Relaxed structures from a DFT study of Re on W's site in free-standing monolayer WSSe (Janus 2H)

They can include metastable forms and reference structures, such as a clean host or a free molecule. Learned potentials proposed many of the starting structures, and made any amorphous part.

A slab (ReS36Se36W35, charge -1), relaxed in HSE06:
108
Lattice="19.3317 0 0 -9.6658 16.7417 0 0 0 19" pbc="T T F"
Se -0.002 1.89 7.879
Se 3.225 1.862 7.887
Se 6.444 1.86 7.888
Se 9.667 1.859 7.887
Se 12.888 1.858 7.889
Se 16.111 1.858 7.897
Se 11.278 4.649 7.888
Se 14.498 4.647 7.888
Se -1.61 4.656 7.884
Se 1.613 4.655 7.886
Se 4.833 4.651 7.887
Se 8.056 4.651 7.888
Se -3.223 7.441 7.884
Se 0 7.446 7.882
Se 3.223 7.444 7.883
Se 6.444 7.442 7.887
Se 9.665 7.442 7.887
Se 12.887 7.44 7.886
Se -4.833 10.23 7.884
Se -1.611 10.231 7.882
Se 1.611 10.232 7.881
Se 4.834 10.234 7.885
Se 8.053 10.232 7.889
Se 11.274 10.231 7.888
Se -6.439 13.019 7.884
Se -3.218 13.019 7.882
Se 0 13.021 7.881
Se 3.222 13.021 7.888
Se 6.436 13.027 7.871
Se 9.665 13.021 7.897
Se -8.036 15.796 7.883
Se -4.83 15.811 7.887
Se -1.608 15.81 7.883
Se 1.613 15.811 7.886
Se 4.833 15.801 7.87
Se 8.125 15.852 7.973
W 16.047 0.004 9.595
Re 0.144 0.09 9.597
W -1.619 2.81 9.585
W 1.61 2.802 9.583
W 4.833 2.791 9.58
W 8.056 2.789 9.579
W 11.276 2.789 9.58
W 14.497 2.79 9.584
W -3.219 5.585 9.578
W -0.001 5.59 9.577
W 3.224 5.588 9.578
W 6.444 5.582 9.579
W 9.668 5.581 9.58
W 12.887 5.581 9.579
W -4.833 8.371 9.577
W -1.611 8.374 9.575
W 1.611 8.375 9.575
W 4.831 8.373 9.578
W 8.053 8.37 9.58
W 11.278 8.369 9.579
W -6.438 11.161 9.578
W -3.22 11.159 9.575
W 0.001 11.162 9.574
W 3.217 11.158 9.576
W 6.436 11.172 9.579
W 9.665 11.158 9.584
W -4.827 13.946 9.577
W -1.608 13.949 9.575
W 1.606 13.949 9.576
W 8.031 13.894 9.594
W 11.288 13.929 9.585
W 4.833 13.951 9.581
W -6.436 16.735 9.583
W -3.216 16.739 9.578
W 0 16.739 9.578
W 3.227 16.729 9.579
S 8.127 15.853 11.032
S 0.001 1.9 11.119
S 3.225 1.862 11.104
S 6.445 1.858 11.103
S 9.666 1.857 11.104
S 12.884 1.853 11.103
S 16.109 1.869 11.109
S 11.278 4.649 11.104
S -1.609 4.666 11.106
S 1.612 4.662 11.103
S 4.832 4.652 11.103
S 8.055 4.65 11.104
S 14.499 4.654 11.105
S -3.221 7.445 11.103
S 0 7.448 11.102
S 3.221 7.446 11.103
S 6.442 7.442 11.104
S 9.666 7.441 11.104
S 12.889 7.441 11.104
S -4.829 10.23 11.103
S -1.61 10.232 11.101
S 1.608 10.232 11.102
S 4.829 10.232 11.102
S 8.047 10.23 11.103
S 11.281 10.228 11.105
S -6.43 13.015 11.107
S -3.216 13.018 11.102
S -0.001 13.018 11.102
S 3.216 13.018 11.1
S 6.424 13.015 11.129
S 9.672 13.014 11.11
S -8.026 15.793 11.115
S -4.824 15.807 11.103
S -1.608 15.807 11.103
S 1.61 15.807 11.102
S 4.816 15.796 11.13

A slab (ReS36Se36W35, charge -2, net moment 1 μB), relaxed in r2SCAN+rVV10:
108
Lattice="19.4011 0 0 -9.7005 16.8018 0 0 0 19" pbc="T T F"
Se -8.007 15.822 7.782
Se 3.216 1.851 7.889
Se 6.457 1.86 7.891
Se 9.688 1.865 7.891
Se 12.91 1.874 7.89
Se 16.124 1.889 7.896
Se 1.598 4.628 7.896
Se -1.62 4.672 7.856
Se 4.837 4.651 7.895
Se 8.072 4.667 7.895
Se 11.304 4.673 7.887
Se 14.53 4.681 7.89
Se -3.236 7.463 7.891
Se 0.003 7.454 7.896
Se 3.23 7.452 7.899
Se 6.463 7.468 7.9
Se 9.693 7.474 7.895
Se 12.927 7.476 7.891
Se -4.841 10.262 7.882
Se -1.607 10.259 7.888
Se 1.626 10.261 7.887
Se 4.859 10.275 7.899
Se 8.089 10.284 7.896
Se 11.317 10.277 7.891
Se -6.454 13.055 7.896
Se -3.218 13.057 7.886
Se 0.01 13.06 7.888
Se 3.244 13.069 7.896
Se 6.489 13.1 7.897
Se 9.704 13.088 7.89
Se -4.834 15.86 7.896
Se -1.609 15.86 7.881
Se 1.617 15.868 7.89
Se 4.843 15.865 7.857
Se -0.057 1.794 7.954
Se 8.115 15.949 7.953
W 16.063 0.046 9.594
W 1.6 2.768 9.594
W 4.838 2.782 9.588
W 8.072 2.796 9.588
W 11.295 2.811 9.586
W 14.519 2.816 9.59
W 17.69 2.866 9.594
W -3.217 5.597 9.584
W -0.021 5.578 9.587
W 3.222 5.576 9.59
W 6.452 5.593 9.591
W 9.695 5.601 9.588
W 12.912 5.611 9.586
W -4.85 8.408 9.584
W -1.616 8.397 9.585
W 1.616 8.401 9.588
W 4.848 8.4 9.591
W 8.081 8.415 9.591
W 11.313 8.41 9.589
W -6.45 11.183 9.587
W -3.227 11.191 9.583
W 0.013 11.191 9.584
W 3.232 11.199 9.588
W 6.48 11.219 9.591
W 9.709 11.216 9.589
W -8.054 14.05 9.585
W -4.828 13.986 9.582
W -1.607 13.999 9.583
W 1.619 14 9.585
W 4.856 14.027 9.587
W 8.101 14.03 9.595
Re -9.451 16.655 9.588
W -6.495 16.75 9.584
W -3.211 16.792 9.587
W -0.007 16.794 9.584
W 3.243 16.786 9.584
S -0.058 1.777 11.039
S 8.131 15.96 11.04
S 3.221 1.837 11.114
S 6.459 1.856 11.116
S 9.689 1.862 11.112
S 12.906 1.864 11.109
S 16.114 1.895 11.122
S 1.597 4.636 11.115
S 4.837 4.649 11.117
S -1.626 4.685 11.148
S 8.074 4.666 11.114
S 11.306 4.672 11.117
S 14.537 4.689 11.109
S -3.235 7.466 11.11
S 0 7.456 11.109
S 3.228 7.454 11.113
S 6.463 7.467 11.115
S 9.695 7.473 11.115
S 12.931 7.476 11.112
S -4.838 10.262 11.119
S -1.609 10.262 11.112
S 1.621 10.263 11.118
S 4.857 10.275 11.114
S 8.091 10.285 11.117
S 11.321 10.276 11.117
S -6.45 13.057 11.103
S -3.218 13.057 11.112
S 0.007 13.06 11.112
S 3.241 13.07 11.11
S 6.482 13.098 11.115
S 9.719 13.091 11.114
S -4.835 15.856 11.102
S -1.608 15.857 11.119
S 1.615 15.867 11.11
S 4.829 15.864 11.148
S -7.992 15.815 11.218

A slab (ReS36Se36W35, charge -2, net moment 1 μB), relaxed in r2SCAN+rVV10:
108
Lattice="19.4011 0 0 -9.7005 16.8018 0 0 0 19" pbc="T T F"
Se 0 1.957 7.783
Se 3.213 1.86 7.89
Se 6.449 1.863 7.896
Se 9.7 1.864 7.9
Se 12.953 1.864 7.895
Se 16.189 1.86 7.889
Se -1.619 4.686 7.895
Se 1.62 4.686 7.895
Se 4.841 4.663 7.891
Se 8.08 4.658 7.896
Se 11.322 4.658 7.895
Se 14.561 4.663 7.891
Se -3.232 7.479 7.882
Se 0 7.488 7.885
Se 3.232 7.48 7.882
Se 6.461 7.458 7.892
Se 9.701 7.454 7.888
Se 12.94 7.458 7.892
Se 8.08 10.244 7.892
Se 11.322 10.244 7.893
Se -4.852 10.269 7.892
Se -1.617 10.281 7.889
Se 1.618 10.281 7.888
Se 4.853 10.269 7.892
Se 9.7 13.018 7.898
Se -6.463 13.064 7.859
Se -3.242 13.078 7.897
Se 0 13.08 7.888
Se 3.243 13.078 7.897
Se 6.464 13.063 7.859
Se -4.892 15.872 7.898
Se -1.63 15.873 7.899
Se 1.63 15.873 7.899
Se 4.892 15.871 7.897
Se -8.17 15.854 7.953
Se 8.174 15.856 7.956
W 3.198 0.001 9.595
W 6.443 0.003 9.591
W 9.701 -0.001 9.591
W 12.96 0.003 9.591
W 16.202 0.002 9.595
Re 0.003 0.29 9.588
W -1.56 2.803 9.583
W 1.559 2.803 9.584
W 4.831 2.8 9.589
W 8.071 2.791 9.591
W 11.33 2.792 9.591
W 14.571 2.8 9.588
W -3.237 5.625 9.587
W 0 5.628 9.581
W 3.239 5.626 9.587
W 6.459 5.593 9.589
W 9.701 5.596 9.588
W 12.942 5.593 9.589
W -4.841 8.399 9.585
W -1.621 8.412 9.584
W 1.621 8.412 9.584
W 4.842 8.398 9.585
W 8.083 8.377 9.587
W 11.318 8.377 9.588
W -6.459 11.217 9.586
W -3.235 11.204 9.586
W 0.001 11.218 9.585
W 3.235 11.204 9.586
W 6.46 11.217 9.586
W 9.701 11.165 9.592
W 8.074 13.888 9.596
W 11.327 13.887 9.596
W -4.877 13.994 9.588
W -1.616 14.002 9.589
W 1.616 14.002 9.589
W 4.878 13.994 9.588
S -8.187 15.863 11.041
S 8.189 15.865 11.04
S 3.203 1.873 11.114
S 6.447 1.865 11.117
S 9.701 1.864 11.115
S 12.955 1.865 11.117
S 16.198 1.872 11.114
S -1.615 4.688 11.102
S 1.616 4.688 11.103
S 4.84 4.666 11.117
S 8.08 4.66 11.115
S 11.322 4.66 11.115
S 14.563 4.666 11.116
S -3.23 7.481 11.119
S 0 7.487 11.113
S 3.23 7.481 11.119
S 6.459 7.46 11.113
S 9.701 7.455 11.118
S 12.943 7.46 11.113
S 8.07 10.244 11.111
S 11.332 10.244 11.111
S -4.85 10.267 11.112
S -1.615 10.278 11.112
S 1.616 10.278 11.112
S 4.85 10.267 11.111
S 9.7 13.007 11.125
S -6.454 13.052 11.15
S -3.241 13.074 11.11
S 0 13.075 11.119
S 3.241 13.074 11.11
S 6.454 13.052 11.149
S -4.885 15.868 11.116
S -1.628 15.871 11.114
S 1.629 15.871 11.113
S 4.886 15.868 11.115
S 0 1.973 11.217

A slab (ReS36Se36W35, charge -2, net moment 3 μB), relaxed in r2SCAN+rVV10:
108
Lattice="19.4011 0 0 -9.7005 16.8018 0 0 0 19" pbc="T T F"
Se 0.002 1.929 7.842
Se 3.231 1.863 7.891
Se 6.462 1.863 7.893
Se 9.702 1.866 7.895
Se 12.941 1.863 7.893
Se 16.172 1.862 7.893
Se -1.615 4.673 7.893
Se 1.617 4.673 7.893
Se 4.85 4.665 7.891
Se 8.083 4.665 7.892
Se 11.319 4.664 7.892
Se 14.551 4.664 7.892
Se -3.233 7.469 7.889
Se 0.001 7.48 7.887
Se 3.235 7.47 7.888
Se 6.467 7.467 7.891
Se 9.701 7.465 7.888
Se 12.936 7.467 7.891
Se -4.85 10.267 7.891
Se -1.616 10.271 7.887
Se 1.617 10.271 7.886
Se 4.852 10.268 7.892
Se 8.087 10.26 7.891
Se 11.316 10.26 7.89
Se -6.462 13.064 7.873
Se -3.235 13.07 7.891
Se 0.001 13.071 7.884
Se 3.236 13.07 7.891
Se 6.465 13.066 7.875
Se 9.701 13.06 7.904
Se -8.123 15.87 7.93
Se -4.864 15.864 7.89
Se -1.62 15.868 7.891
Se 1.621 15.868 7.891
Se 4.862 15.862 7.886
Se 8.129 15.879 7.94
W 3.24 0.008 9.593
W 16.149 0.008 9.595
Re 0.014 0.151 9.598
W -1.603 2.8 9.587
W 1.606 2.801 9.587
W 4.846 2.8 9.588
W 8.078 2.797 9.587
W 11.325 2.797 9.587
W 14.557 2.8 9.588
W -3.234 5.606 9.587
W 0.001 5.619 9.583
W 3.235 5.607 9.586
W 6.467 5.602 9.587
W 9.702 5.599 9.586
W 12.934 5.602 9.587
W -4.847 8.4 9.585
W -1.619 8.406 9.584
W 1.621 8.406 9.583
W 4.849 8.4 9.585
W 8.086 8.392 9.586
W 11.317 8.392 9.586
W -6.465 11.206 9.586
W -3.231 11.203 9.584
W 0.001 11.206 9.582
W 3.231 11.203 9.584
W 6.466 11.208 9.586
W 9.702 11.188 9.591
W 8.066 13.947 9.597
W 11.339 13.945 9.596
W -4.86 13.993 9.585
W -1.612 13.998 9.584
W 1.614 13.998 9.584
W 4.861 13.995 9.586
W -3.241 16.794 9.586
W 0 16.8 9.586
W 3.244 16.794 9.586
S 3.229 1.87 11.115
S 6.463 1.861 11.111
S 9.702 1.866 11.11
S 12.94 1.861 11.112
S 16.175 1.87 11.115
S -1.614 4.676 11.107
S 1.616 4.676 11.107
S 4.849 4.668 11.113
S 8.083 4.665 11.112
S 11.319 4.664 11.112
S 14.553 4.669 11.113
S -3.232 7.471 11.113
S 0.001 7.48 11.112
S 3.233 7.472 11.113
S 6.466 7.467 11.112
S 9.702 7.463 11.114
S 12.937 7.467 11.112
S -4.848 10.268 11.11
S -1.615 10.271 11.11
S 1.616 10.271 11.111
S 4.849 10.269 11.109
S 8.08 10.259 11.113
S 11.323 10.258 11.114
S -6.453 13.056 11.133
S -3.232 13.069 11.109
S 0.001 13.068 11.112
S 3.233 13.069 11.109
S 6.456 13.058 11.133
S 9.702 13.05 11.117
S -8.125 15.873 11.075
S -4.857 15.862 11.115
S -1.618 15.866 11.11
S 1.619 15.866 11.11
S 4.854 15.859 11.12
S 8.131 15.883 11.068
S 0.002 1.929 11.158

A slab (ReS36Se36W35, charge +1), relaxed in HSE06:
108
Lattice="19.3317 0 0 -9.6658 16.7417 0 0 0 19" pbc="T T F"
Se 0 1.846 7.905
Se 3.22 1.86 7.892
Se 6.443 1.862 7.889
Se 9.666 1.862 7.888
Se 12.889 1.862 7.889
Se 16.111 1.86 7.892
Se -1.61 4.65 7.888
Se 1.61 4.65 7.888
Se 4.833 4.65 7.888
Se 14.498 4.65 7.888
Se 8.055 4.652 7.888
Se 11.277 4.652 7.888
Se -3.223 7.44 7.887
Se 0 7.442 7.886
Se 3.223 7.44 7.887
Se 6.445 7.441 7.887
Se 9.666 7.442 7.887
Se 12.887 7.441 7.887
Se -4.835 10.232 7.887
Se -1.612 10.232 7.886
Se 1.612 10.232 7.886
Se 4.835 10.232 7.887
Se 8.056 10.233 7.888
Se 11.276 10.233 7.888
Se -6.444 13.024 7.888
Se -3.222 13.022 7.887
Se 0 13.023 7.887
Se 3.222 13.022 7.887
Se 6.444 13.024 7.888
Se 9.666 13.025 7.892
Se -8.067 15.82 7.906
Se -4.834 15.812 7.888
Se -1.612 15.814 7.888
Se 1.612 15.814 7.888
Se 4.834 15.812 7.888
Se 8.067 15.82 7.906
Re 0 0.001 9.582
W 6.441 0.003 9.583
W 9.666 0.003 9.582
W 12.891 0.003 9.583
W -1.605 2.788 9.587
W 1.606 2.788 9.587
W 4.831 2.791 9.584
W 8.055 2.792 9.583
W 11.277 2.792 9.583
W 14.5 2.791 9.585
W 0 5.58 9.581
W 3.222 5.578 9.582
W 6.444 5.581 9.582
W 9.666 5.582 9.582
W 12.888 5.581 9.582
W 16.109 5.578 9.582
W -4.834 8.371 9.581
W -1.611 8.37 9.58
W 1.611 8.37 9.58
W 4.835 8.371 9.581
W 8.056 8.372 9.582
W 11.276 8.372 9.582
W -6.447 11.164 9.582
W -3.223 11.162 9.581
W 0 11.162 9.58
W 3.224 11.162 9.581
W 6.447 11.164 9.582
W 9.666 11.164 9.585
W -8.054 13.958 9.588
W -4.834 13.953 9.582
W -1.612 13.953 9.581
W 1.612 13.954 9.581
W 4.834 13.953 9.582
W 8.055 13.958 9.588
W -6.448 16.74 9.587
W 6.448 16.74 9.588
S 0 1.843 11.1
S 3.22 1.86 11.114
S 6.444 1.862 11.11
S 9.666 1.862 11.11
S 12.888 1.862 11.111
S 16.112 1.86 11.114
S -1.609 4.651 11.109
S 1.609 4.651 11.109
S 4.834 4.651 11.11
S 8.055 4.652 11.109
S 11.277 4.652 11.109
S 14.498 4.651 11.11
S -3.223 7.44 11.107
S 0 7.441 11.107
S 3.223 7.44 11.107
S 6.445 7.441 11.109
S 9.666 7.442 11.109
S 12.887 7.441 11.109
S -4.835 10.232 11.107
S -1.611 10.231 11.106
S 1.612 10.231 11.107
S 4.835 10.232 11.108
S 8.056 10.232 11.11
S 11.276 10.232 11.11
S -6.444 13.024 11.11
S -3.222 13.022 11.108
S 0 13.023 11.107
S 3.222 13.022 11.108
S 6.444 13.024 11.11
S 9.666 13.025 11.114
S -8.071 15.822 11.1
S -4.834 15.812 11.11
S -1.612 15.814 11.108
S 1.612 15.814 11.108
S 4.834 15.812 11.11
S 8.071 15.822 11.1

A slab (ReS36Se36W35, net moment 1 μB), relaxed in HSE06:
108
Lattice="19.3317 0 0 -9.6658 16.7417 0 0 0 19" pbc="T T F"
Se -0.032 1.814 7.933
Se 3.212 1.852 7.893
Se 6.439 1.859 7.887
Se 9.658 1.862 7.886
Se 12.872 1.867 7.887
Se 16.078 1.879 7.888
Se 1.6 4.63 7.892
Se 4.826 4.645 7.892
Se -1.615 4.652 7.877
Se 8.047 4.653 7.888
Se 11.267 4.656 7.887
Se 14.485 4.661 7.887
Se -3.223 7.439 7.886
Se 0.001 7.434 7.89
Se 3.22 7.434 7.891
Se 6.44 7.443 7.89
Se 9.66 7.446 7.888
Se 12.882 7.447 7.886
Se -4.827 10.227 7.884
Se -1.604 10.226 7.885
Se 1.617 10.228 7.887
Se 4.838 10.236 7.891
Se 8.056 10.24 7.892
Se 11.275 10.236 7.887
Se -6.428 13.009 7.885
Se -3.209 13.014 7.881
Se 0.008 13.018 7.885
Se 3.229 13.024 7.89
Se 6.456 13.041 7.892
Se 9.668 13.034 7.893
Se -8.008 15.785 7.86
Se -4.814 15.804 7.885
Se -1.604 15.809 7.884
Se 1.612 15.813 7.886
Se 4.83 15.814 7.878
Se 8.08 15.862 7.933
W 9.665 0 9.579
W 12.886 -0.001 9.58
W 16.054 0.042 9.59
W 1.599 2.774 9.589
W 4.827 2.781 9.583
W 8.047 2.791 9.581
W 11.264 2.795 9.58
W 14.476 2.804 9.584
W 17.657 2.818 9.59
W -3.222 5.583 9.58
W -0.007 5.571 9.583
W 3.213 5.57 9.584
W 6.438 5.581 9.583
W 9.658 5.585 9.581
W 12.877 5.589 9.58
W -4.833 8.371 9.579
W -1.611 8.368 9.58
W 1.612 8.368 9.582
W 4.832 8.371 9.583
W 8.051 8.376 9.583
W 11.273 8.377 9.581
W -6.437 11.155 9.58
W -3.215 11.157 9.577
W 0.005 11.158 9.579
W 3.225 11.162 9.582
W 6.449 11.174 9.584
W 9.671 11.171 9.583
W -4.817 13.942 9.577
W -1.604 13.948 9.577
W -8.028 13.955 9.581
W 1.613 13.953 9.58
W 4.838 13.962 9.583
W 8.063 13.97 9.589
Re -9.532 16.665 9.588
W -6.433 16.717 9.581
W -3.213 16.739 9.579
S -0.031 1.808 11.068
S 3.216 1.846 11.108
S 6.441 1.856 11.108
S 9.658 1.861 11.106
S 12.868 1.863 11.107
S 16.071 1.883 11.122
S 1.6 4.634 11.11
S 4.827 4.644 11.108
S -1.62 4.661 11.123
S 8.049 4.652 11.108
S 11.268 4.656 11.107
S 14.486 4.666 11.107
S -3.224 7.442 11.106
S -0.001 7.437 11.105
S 3.22 7.435 11.108
S 6.441 7.442 11.109
S 9.662 7.446 11.108
S 12.883 7.448 11.106
S -4.826 10.228 11.106
S -1.606 10.228 11.105
S 1.614 10.229 11.107
S 4.837 10.236 11.108
S 8.057 10.239 11.108
S 11.279 10.235 11.108
S -6.424 13.01 11.105
S -3.21 13.015 11.105
S 0.005 13.019 11.105
S 3.225 13.024 11.105
S 6.453 13.039 11.11
S 9.675 13.033 11.108
S -7.998 15.779 11.14
S -4.814 15.8 11.105
S -1.605 15.807 11.105
S 1.609 15.813 11.106
S 4.82 15.814 11.122
S 8.085 15.865 11.068

A slab (ReS36Se36W35, charge -1), relaxed in HSE06:
108
Lattice="19.3317 0 0 -9.6658 16.7417 0 0 0 19" pbc="T T F"
Se 0.001 1.968 7.802
Se 3.195 1.851 7.898
Se 6.424 1.853 7.901
Se 9.665 1.853 7.896
Se 12.907 1.853 7.899
Se 16.137 1.852 7.895
Se 4.823 4.643 7.889
Se 8.05 4.635 7.893
Se 11.281 4.635 7.892
Se 14.509 4.644 7.887
Se -1.613 4.685 7.885
Se 1.614 4.685 7.886
Se 6.438 7.425 7.887
Se 9.666 7.42 7.888
Se 12.894 7.426 7.887
Se -3.222 7.455 7.882
Se 0 7.469 7.877
Se 3.222 7.454 7.883
Se -4.835 10.232 7.886
Se -1.613 10.249 7.884
Se 1.613 10.249 7.884
Se 4.835 10.232 7.886
Se 8.049 10.199 7.886
Se 11.283 10.199 7.887
Se -6.445 13.014 7.869
Se -3.234 13.034 7.897
Se 0 13.036 7.89
Se 3.234 13.033 7.896
Se 6.446 13.013 7.867
Se 9.666 12.95 7.89
Se -4.878 15.816 7.901
Se -1.624 15.817 7.898
Se 1.624 15.817 7.897
Se 4.879 15.816 7.898
Se -8.158 15.797 7.969
Se 8.159 15.797 7.968
Re 0 0.304 9.59
W -1.566 2.827 9.58
W 1.566 2.827 9.581
W 4.809 2.792 9.588
W 8.049 2.779 9.588
W 11.283 2.779 9.587
W 14.523 2.792 9.585
W -3.224 5.6 9.579
W 0 5.619 9.574
W 3.224 5.6 9.58
W 6.436 5.568 9.582
W 9.666 5.564 9.583
W 12.896 5.568 9.581
W 8.05 8.344 9.58
W 11.282 8.344 9.58
W -4.83 8.371 9.578
W -1.61 8.388 9.575
W 1.61 8.388 9.575
W 4.83 8.371 9.578
W 9.666 11.11 9.586
W -6.438 11.161 9.58
W -3.226 11.165 9.58
W 0 11.175 9.579
W 3.226 11.165 9.579
W 6.438 11.16 9.579
W 8.069 13.824 9.593
W 11.263 13.824 9.595
W -4.857 13.951 9.589
W -1.615 13.956 9.586
W 1.615 13.957 9.585
W 4.858 13.951 9.586
W -6.485 16.736 9.596
W -3.246 16.736 9.59
W 0 16.74 9.589
W 3.247 16.736 9.588
W 6.485 16.737 9.594
S -8.174 15.803 11.03
S 8.173 15.803 11.029
S 3.187 1.866 11.108
S 6.424 1.857 11.11
S 9.666 1.854 11.113
S 12.908 1.857 11.108
S 16.145 1.866 11.106
S 8.05 4.64 11.109
S 11.283 4.64 11.108
S -1.608 4.691 11.101
S 1.608 4.691 11.102
S 4.821 4.651 11.111
S 14.511 4.65 11.109
S 6.435 7.428 11.106
S 9.666 7.422 11.106
S 12.897 7.428 11.105
S -3.219 7.456 11.105
S 0 7.469 11.105
S 3.219 7.457 11.105
S -4.832 10.228 11.106
S -1.611 10.244 11.105
S 1.612 10.244 11.104
S 4.832 10.229 11.105
S 8.039 10.198 11.105
S 11.292 10.198 11.105
S 9.665 12.934 11.129
S -6.436 12.997 11.138
S -3.231 13.025 11.106
S 0 13.029 11.11
S 3.232 13.026 11.104
S 6.436 12.997 11.137
S -4.872 15.811 11.116
S -1.622 15.813 11.112
S 1.623 15.813 11.111
S 4.872 15.811 11.114
S -0.001 1.992 11.198

A slab (ReS36Se36W35, charge +1), relaxed in rev-vdW-DF2:
108
Lattice="19.4273 0 0 -9.7137 16.8245 0 0 0 19" pbc="T T F"
Se 0.001 1.857 7.885
Se 3.237 1.868 7.872
Se 6.476 1.87 7.868
Se 9.714 1.87 7.868
Se 12.952 1.871 7.87
Se 16.19 1.87 7.874
Se -1.619 4.672 7.87
Se 1.617 4.672 7.869
Se 4.857 4.672 7.868
Se 8.094 4.673 7.867
Se 11.332 4.674 7.868
Se 14.569 4.673 7.869
Se -3.239 7.476 7.869
Se 0 7.477 7.868
Se 3.239 7.476 7.869
Se 6.476 7.477 7.867
Se 9.713 7.477 7.867
Se 12.95 7.477 7.867
Se -4.859 10.281 7.868
Se -1.619 10.281 7.868
Se 1.621 10.281 7.868
Se 4.859 10.282 7.869
Se 8.095 10.282 7.869
Se 11.33 10.281 7.869
Se -6.476 13.087 7.868
Se -3.237 13.086 7.868
Se 0.001 13.087 7.868
Se 3.24 13.087 7.869
Se 6.478 13.089 7.87
Se 9.714 13.087 7.872
Se -8.105 15.895 7.885
Se -4.857 15.888 7.868
Se -1.619 15.891 7.869
Se 1.621 15.892 7.87
Se 4.86 15.891 7.87
Se 8.107 15.897 7.887
Re 0.002 0 9.585
W 6.474 0.002 9.584
W 9.714 0.003 9.585
W 12.956 0.004 9.586
W 16.194 0 9.591
W -1.615 2.801 9.59
W 1.617 2.801 9.59
W 4.857 2.804 9.586
W 8.095 2.805 9.584
W 11.332 2.805 9.585
W 14.57 2.805 9.588
W -0.001 5.606 9.585
W 3.238 5.604 9.584
W 6.475 5.608 9.584
W 9.713 5.608 9.584
W 12.95 5.608 9.584
W 16.187 5.604 9.585
W -1.62 8.41 9.584
W 1.619 8.41 9.583
W 4.859 8.411 9.584
W 8.095 8.412 9.584
W 11.331 8.412 9.584
W 14.568 8.411 9.584
W -3.24 11.216 9.583
W 0.001 11.216 9.583
W 3.24 11.217 9.584
W 6.48 11.218 9.585
W 9.713 11.217 9.587
W 12.947 11.217 9.584
W -8.095 14.023 9.589
W -4.858 14.021 9.584
W -1.619 14.022 9.584
W 1.621 14.022 9.584
W 4.86 14.023 9.585
W 8.097 14.025 9.591
W -6.478 16.822 9.589
S 0.001 1.852 11.119
S 3.239 1.869 11.131
S 6.477 1.87 11.127
S 9.713 1.871 11.127
S 12.95 1.872 11.129
S 16.19 1.87 11.133
S -1.618 4.672 11.128
S 1.618 4.672 11.127
S 4.858 4.673 11.127
S 8.095 4.674 11.126
S 11.331 4.674 11.126
S 14.568 4.674 11.129
S -3.24 7.476 11.125
S 0 7.477 11.125
S 3.239 7.475 11.125
S 6.477 7.477 11.126
S 9.713 7.477 11.127
S 12.949 7.477 11.126
S -4.859 10.281 11.125
S -1.62 10.281 11.124
S 1.62 10.281 11.125
S 4.859 10.281 11.126
S 8.095 10.28 11.128
S 11.331 10.28 11.127
S -6.476 13.086 11.127
S -3.238 13.085 11.125
S 0.001 13.086 11.125
S 3.24 13.087 11.126
S 6.477 13.088 11.128
S 9.715 13.086 11.133
S -8.108 15.897 11.118
S -4.858 15.888 11.127
S -1.619 15.892 11.125
S 1.62 15.892 11.126
S 4.86 15.891 11.129
S 8.112 15.9 11.12

A slab (ReS36Se36W35, net moment 1 μB), relaxed in rev-vdW-DF2:
108
Lattice="19.4273 0 0 -9.7137 16.8245 0 0 0 19" pbc="T T F"
Se 0.001 1.905 7.841
Se 3.23 1.865 7.872
Se 6.469 1.868 7.874
Se 9.713 1.867 7.87
Se 12.958 1.869 7.873
Se 16.198 1.866 7.871
Se -1.619 4.683 7.867
Se 1.62 4.683 7.868
Se 4.853 4.671 7.869
Se 8.094 4.669 7.87
Se 11.334 4.669 7.87
Se 14.574 4.672 7.869
Se -3.239 7.483 7.866
Se 0 7.486 7.864
Se 3.238 7.482 7.866
Se 6.474 7.473 7.868
Se 9.714 7.472 7.868
Se 12.953 7.473 7.868
Se -4.861 10.284 7.869
Se -1.62 10.287 7.867
Se 1.62 10.287 7.867
Se 4.86 10.283 7.868
Se 8.095 10.271 7.867
Se 11.332 10.271 7.868
Se -6.474 13.087 7.858
Se -3.241 13.09 7.871
Se 0 13.091 7.868
Se 3.241 13.089 7.87
Se 6.474 13.087 7.858
Se 9.713 13.062 7.87
Se -8.138 15.888 7.908
Se -4.875 15.892 7.874
Se -1.624 15.892 7.872
Se 1.624 15.892 7.872
Se 4.875 15.891 7.872
Se 8.138 15.888 7.908
W 3.224 0.002 9.592
W 6.465 0.001 9.587
W 9.714 0.002 9.586
W 12.962 0 9.586
W 16.203 0.001 9.591
Re 0.001 0.13 9.594
W -1.602 2.812 9.585
W 1.602 2.811 9.585
W 4.847 2.805 9.587
W 8.094 2.801 9.586
W 11.334 2.801 9.585
W 14.58 2.805 9.586
W -3.238 5.615 9.583
W 0 5.62 9.58
W 3.239 5.615 9.583
W 6.474 5.604 9.584
W 9.714 5.605 9.584
W 12.954 5.605 9.584
W -4.857 8.412 9.583
W -1.619 8.416 9.581
W 1.619 8.416 9.581
W 4.857 8.411 9.582
W 8.093 8.403 9.583
W 11.334 8.404 9.583
W -6.477 11.223 9.584
W -3.24 11.218 9.583
W 0 11.222 9.582
W 3.24 11.218 9.582
W 6.477 11.222 9.582
W 9.714 11.2 9.588
W -4.866 14.02 9.587
W -1.62 14.022 9.585
W 1.62 14.022 9.584
W 4.865 14.02 9.585
W 8.098 13.964 9.593
W 11.33 13.964 9.594
S 3.226 1.872 11.129
S 6.469 1.87 11.126
S 9.714 1.868 11.127
S 12.958 1.87 11.125
S 16.201 1.872 11.128
S -1.618 4.685 11.122
S 1.618 4.685 11.122
S 4.853 4.675 11.126
S 8.094 4.671 11.125
S 11.334 4.671 11.125
S 14.574 4.674 11.126
S -3.237 7.483 11.124
S 0 7.486 11.123
S 3.237 7.483 11.124
S 6.473 7.473 11.124
S 9.714 7.473 11.125
S 12.954 7.473 11.124
S -4.859 10.282 11.123
S -1.619 10.285 11.123
S 1.619 10.285 11.122
S 4.858 10.282 11.122
S 8.089 10.27 11.125
S 11.338 10.27 11.125
S -6.469 13.079 11.141
S -3.24 13.087 11.124
S 0 13.089 11.125
S 3.24 13.087 11.123
S 6.47 13.079 11.139
S 9.713 13.054 11.139
S -8.144 15.891 11.092
S -4.872 15.89 11.129
S -1.623 15.892 11.126
S 1.624 15.891 11.125
S 4.872 15.889 11.127
S 8.144 15.891 11.093
S 0 1.915 11.159
